Relaxed structures: P42/nmc ZrO2(100) on I4/mmm Ba4Sb2O(001)

3 cells of ZrO2(100) on 2 of Ba4Sb2O(001), with [001] along [010]; the film is strained by +1.0% and −2.6% in the plane and +1.6% along its normal. The learned potential PET-MAD placed the film on the substrate, for up to three pairs of terminations. DFT then relaxed up to 6 Å on each side of the interface, with the rest of the substrate held and the rest of the film rigid, and the same atoms of each slab alone.

The interface (24 Ba, 72 O, 12 Sb and 33 Zr atoms), relaxed in r2SCAN+rVV10:
141
Lattice="5.2513 0 0 0 10.5025 0 0 0 60.48" pbc="T T F"
Ba 0 0.003 7.6
Ba 0 5.254 7.6
Sb 2.627 2.626 8.167
Sb 2.627 7.878 8.167
O 0.005 0.003 10.236
O 0.005 5.254 10.236
Ba 2.623 0 10.584
Ba 0.003 2.629 10.587
Ba 2.623 5.251 10.584
Ba 0.003 7.88 10.587
Sb 2.626 2.626 13.221
Sb 2.626 7.877 13.221
Ba 0 0 13.821
Ba 0 5.251 13.821
Ba 2.626 2.626 16.721
Ba 2.626 7.877 16.721
Sb 0 0 17.32
Sb 0 5.251 17.32
Ba 2.626 0 19.829
Ba 0 2.626 19.829
O 2.626 2.626 19.829
Ba 2.626 5.251 19.829
Ba 0 7.877 19.829
O 2.626 7.877 19.829
Sb 0 0 22.337
Sb 0 5.251 22.337
Ba 2.626 2.626 22.937
Ba 2.626 7.877 22.937
Ba 0 0 25.836
Ba 0 5.251 25.836
Sb 2.626 2.626 26.436
Sb 2.626 7.877 26.436
O 5.249 -0.001 28.664
O 5.25 5.251 28.701
Ba 2.625 5.25 28.826
Ba 0.001 2.613 28.886
Ba 0.001 7.888 28.885
Ba 2.624 -0.001 28.969
Sb 2.63 2.704 31.441
Sb 2.629 7.795 31.442
Ba 5.242 5.249 31.986
Ba 5.235 10.499 32.401
O 1.419 5.246 34.22
O 3.953 5.247 34.292
O 1.39 1.624 34.417
O 3.977 1.595 34.444
O 1.39 8.867 34.418
O 3.977 8.897 34.445
Zr 2.568 3.435 34.492
Zr 2.569 7.056 34.493
Zr 2.599 10.497 34.862
Zr 5.228 5.246 35.941
Zr 0.005 1.762 36.079
O 1.158 3.52 36.105
O 1.158 6.972 36.106
Zr 0.005 8.729 36.079
O 3.799 3.483 36.188
O 3.799 7.009 36.188
O 1.201 10.497 36.404
O 3.875 10.497 36.413
O 4.611 5.246 38.022
O 4.606 1.81 38.095
O 4.606 8.681 38.095
O 1.969 1.776 38.171
Zr 3.004 3.513 38.17
O 1.972 5.245 38.154
Zr 3.004 6.979 38.17
O 1.969 8.715 38.171
Zr 2.923 10.497 38.237
Zr 0.377 1.744 39.927
O 1.437 3.495 39.927
O 4.044 3.496 39.926
Zr 0.377 5.245 39.927
O 1.437 6.996 39.927
O 4.044 6.997 39.926
Zr 0.377 8.746 39.927
O 1.437 10.497 39.927
O 4.044 10.498 39.926
O 1.974 1.738 41.752
O 4.618 1.736 41.753
Zr 3.036 3.49 41.753
O 1.974 5.239 41.752
O 4.618 5.237 41.753
Zr 3.036 6.99 41.753
O 1.974 8.74 41.752
O 4.618 8.738 41.753
Zr 3.036 10.491 41.753
Zr 0.377 1.744 43.579
O 1.437 3.495 43.579
O 4.044 3.496 43.579
Zr 0.377 5.245 43.579
O 1.437 6.996 43.579
O 4.044 6.997 43.579
Zr 0.377 8.746 43.579
O 1.437 10.497 43.579
O 4.044 10.498 43.579
O 1.974 1.738 45.405
O 4.618 1.736 45.406
Zr 3.036 3.49 45.406
O 1.974 5.239 45.405
O 4.618 5.237 45.406
Zr 3.036 6.99 45.406
O 1.974 8.74 45.405
O 4.618 8.738 45.406
Zr 3.036 10.491 45.406
Zr 0.377 1.744 47.232
O 1.437 3.495 47.232
O 4.044 3.496 47.232
Zr 0.377 5.245 47.232
O 1.437 6.996 47.232
O 4.044 6.997 47.232
Zr 0.377 8.746 47.232
O 1.437 10.497 47.232
O 4.044 10.498 47.232
Zr 2.962 3.495 48.929
Zr 2.962 6.996 48.929
Zr 2.962 10.497 48.929
O 1.961 1.745 48.958
O 1.961 5.245 48.958
O 1.961 8.746 48.958
O 4.589 1.746 49.102
O 4.589 5.247 49.102
O 4.589 8.748 49.102
O 3.69 3.495 50.898
O 3.69 6.996 50.898
O 3.69 10.497 50.898
O 1.027 3.494 50.966
O 1.027 6.995 50.966
O 1.027 10.496 50.966
Zr 5.086 1.744 51.22
Zr 5.086 5.244 51.22
Zr 5.086 8.745 51.22
Zr 2.408 3.494 52.478
Zr 2.408 6.995 52.478
Zr 2.408 10.496 52.478
O 3.733 1.745 52.774
O 3.733 5.246 52.774
O 3.733 8.747 52.774
O 1.251 1.743 52.85
O 1.251 5.244 52.85
O 1.251 8.745 52.85

The strained slab of P42/nmc ZrO2(100) alone (66 O and 33 Zr atoms), relaxed in r2SCAN+rVV10:
99
Lattice="5.2513 0 0 0 10.5025 0 0 0 32" pbc="T T F"
O 1.284 1.743 6.744
O 1.284 5.244 6.745
O 1.284 8.745 6.745
O 3.776 1.743 6.816
O 3.776 5.243 6.817
O 3.775 8.745 6.817
Zr 2.453 3.493 7.104
Zr 2.453 6.994 7.104
Zr 2.453 10.495 7.104
Zr 5.135 1.743 8.37
Zr 5.135 5.244 8.37
Zr 5.135 8.745 8.37
O 1.087 3.493 8.629
O 1.087 6.994 8.629
O 1.087 10.495 8.629
O 3.747 3.493 8.677
O 3.747 6.994 8.677
O 3.747 10.495 8.677
O 4.621 1.743 10.477
O 4.621 5.244 10.477
O 4.621 8.745 10.477
O 1.995 1.743 10.614
Zr 2.998 3.493 10.643
O 1.994 5.244 10.614
Zr 2.998 6.994 10.643
O 1.994 8.744 10.614
Zr 2.998 10.495 10.643
Zr 0.414 1.742 12.348
O 1.474 3.493 12.348
O 4.081 3.494 12.347
Zr 0.414 5.243 12.348
O 1.474 6.994 12.348
O 4.081 6.995 12.347
Zr 0.414 8.744 12.348
O 1.474 10.495 12.348
O 4.081 10.496 12.347
O 2.011 1.737 14.174
O 4.655 1.734 14.174
Zr 3.074 3.488 14.175
O 2.011 5.237 14.174
O 4.655 5.235 14.174
Zr 3.074 6.989 14.175
O 2.011 8.738 14.174
O 4.655 8.736 14.174
Zr 3.074 10.489 14.175
Zr 0.414 1.742 16.001
O 1.474 3.493 16.001
O 4.081 3.494 16
Zr 0.414 5.243 16.001
O 1.474 6.994 16.001
O 4.081 6.995 16
Zr 0.414 8.744 16.001
O 1.474 10.495 16.001
O 4.081 10.496 16
O 2.011 1.737 17.826
O 4.655 1.734 17.827
Zr 3.074 3.488 17.827
O 2.011 5.237 17.826
O 4.655 5.235 17.827
Zr 3.074 6.989 17.827
O 2.011 8.738 17.826
O 4.655 8.736 17.827
Zr 3.074 10.489 17.827
Zr 0.414 1.742 19.653
O 1.474 3.493 19.654
O 4.081 3.494 19.653
Zr 0.414 5.243 19.653
O 1.474 6.994 19.654
O 4.081 6.995 19.653
Zr 0.414 8.744 19.653
O 1.474 10.495 19.654
O 4.081 10.496 19.653
O 1.998 1.743 21.379
Zr 3 3.493 21.35
O 1.998 5.244 21.379
Zr 3 6.994 21.35
O 1.998 8.744 21.379
Zr 3 10.495 21.35
O 4.626 1.744 21.523
O 4.626 5.245 21.523
O 4.626 8.746 21.523
O 3.727 3.493 23.319
O 3.727 6.994 23.319
O 3.727 10.495 23.319
O 1.064 3.492 23.387
O 1.064 6.993 23.387
O 1.064 10.494 23.387
Zr 5.123 1.742 23.641
Zr 5.123 5.242 23.641
Zr 5.123 8.743 23.641
Zr 2.445 3.493 24.9
Zr 2.445 6.993 24.9
Zr 2.445 10.494 24.9
O 3.77 1.743 25.195
O 3.77 5.244 25.195
O 3.77 8.745 25.195
O 1.288 1.741 25.271
O 1.288 5.242 25.271
O 1.288 8.743 25.271
